Relaxed structures: Fm-3m Ni(110) on F-43m LiAlGe(110)

3 cells of Ni(110) on 1 of LiAlGe(110), with [1-1-2] along [1-10]; the film is strained by −0.9% and −0.9% in the plane and +1.1% along its normal. The learned potential PET-MAD placed the film on the substrate, for up to three pairs of terminations. DFT then relaxed up to 6 Å on each side of the interface, with the rest of the substrate held and the rest of the film rigid, and the same atoms of each slab alone.

The interface (Al11Ge11Li11Ni30), relaxed in r2SCAN+rVV10:
63
Lattice="4.2082 0 0 0 5.9513 0 0 0 48" pbc="T T F"
Li 4.207 5.789 7.051
Ge 2.103 1.437 7.272
Al 4.208 2.587 7.831
Al 2.105 0.063 9.416
Li 2.104 3.006 9.516
Ge 0.001 4.513 9.458
Ge 2.104 1.478 11.601
Al 0 2.965 11.574
Li 0.001 5.945 11.584
Al 2.104 0 13.684
Li 2.104 2.976 13.684
Ge 0 4.463 13.684
Li 0 0 15.788
Ge 2.104 1.488 15.788
Al 0 2.976 15.788
Al 2.104 0 17.892
Li 2.104 2.976 17.892
Ge 0 4.463 17.892
Li 0 0 19.996
Ge 2.104 1.488 19.996
Al 0 2.976 19.996
Al 2.104 0 22.1
Li 2.104 2.976 22.1
Ge 0 4.463 22.1
Li 0.002 0.017 24.168
Ge 2.103 1.514 24.197
Al 0.002 2.978 24.2
Al 2.148 5.928 26.213
Ge 4.186 4.456 26.259
Li 1.987 2.878 26.482
Li 0.924 5.317 28.451
Ge 2.409 1.208 28.556
Al 3.822 3.298 28.568
Ni 0.277 1.285 29.803
Ni 1.706 3.241 29.777
Ni 3.069 5.244 29.876
Ni 0.975 5.229 31.04
Ni 2.378 1.271 31.089
Ni 3.798 3.272 31.072
Ni 0.277 1.273 32.295
Ni 1.692 3.262 32.288
Ni 3.084 5.242 32.311
Ni 2.383 1.277 33.532
Ni 3.791 3.26 33.534
Ni 0.982 5.244 33.528
Ni 0.283 1.278 34.757
Ni 1.682 3.261 34.758
Ni 3.087 5.245 34.765
Ni 2.386 1.278 35.99
Ni 3.788 3.261 35.99
Ni 0.983 5.245 35.99
Ni 0.282 1.278 37.23
Ni 1.684 3.261 37.23
Ni 3.087 5.245 37.23
Ni 2.386 1.278 38.469
Ni 3.788 3.261 38.469
Ni 0.983 5.245 38.469
Ni 0.282 1.278 39.709
Ni 1.684 3.261 39.709
Ni 3.087 5.245 39.709
Ni 2.386 1.278 40.948
Ni 3.788 3.261 40.948
Ni 0.983 5.245 40.948

The strained slab of Fm-3m Ni(110) alone (Ni30), relaxed in r2SCAN+rVV10:
30
Lattice="4.2082 0 0 0 5.9513 0 0 0 25.6" pbc="T T F"
Ni 0.282 1.279 7.343
Ni 1.684 3.263 7.343
Ni 3.087 5.246 7.343
Ni 2.386 1.279 8.464
Ni 3.788 3.263 8.464
Ni 0.983 5.246 8.464
Ni 0.282 1.279 9.708
Ni 1.684 3.262 9.708
Ni 3.087 5.246 9.708
Ni 2.386 1.279 10.96
Ni 3.788 3.263 10.96
Ni 0.983 5.246 10.961
Ni 0.282 1.279 12.179
Ni 1.684 3.263 12.179
Ni 3.087 5.246 12.179
Ni 2.386 1.279 13.42
Ni 3.788 3.263 13.42
Ni 0.983 5.246 13.42
Ni 0.282 1.279 14.659
Ni 1.684 3.263 14.659
Ni 3.087 5.246 14.659
Ni 2.386 1.279 15.898
Ni 3.788 3.263 15.898
Ni 0.983 5.246 15.898
Ni 0.282 1.279 17.138
Ni 1.684 3.263 17.138
Ni 3.087 5.246 17.138
Ni 2.386 1.279 18.377
Ni 3.788 3.263 18.377
Ni 0.983 5.246 18.377
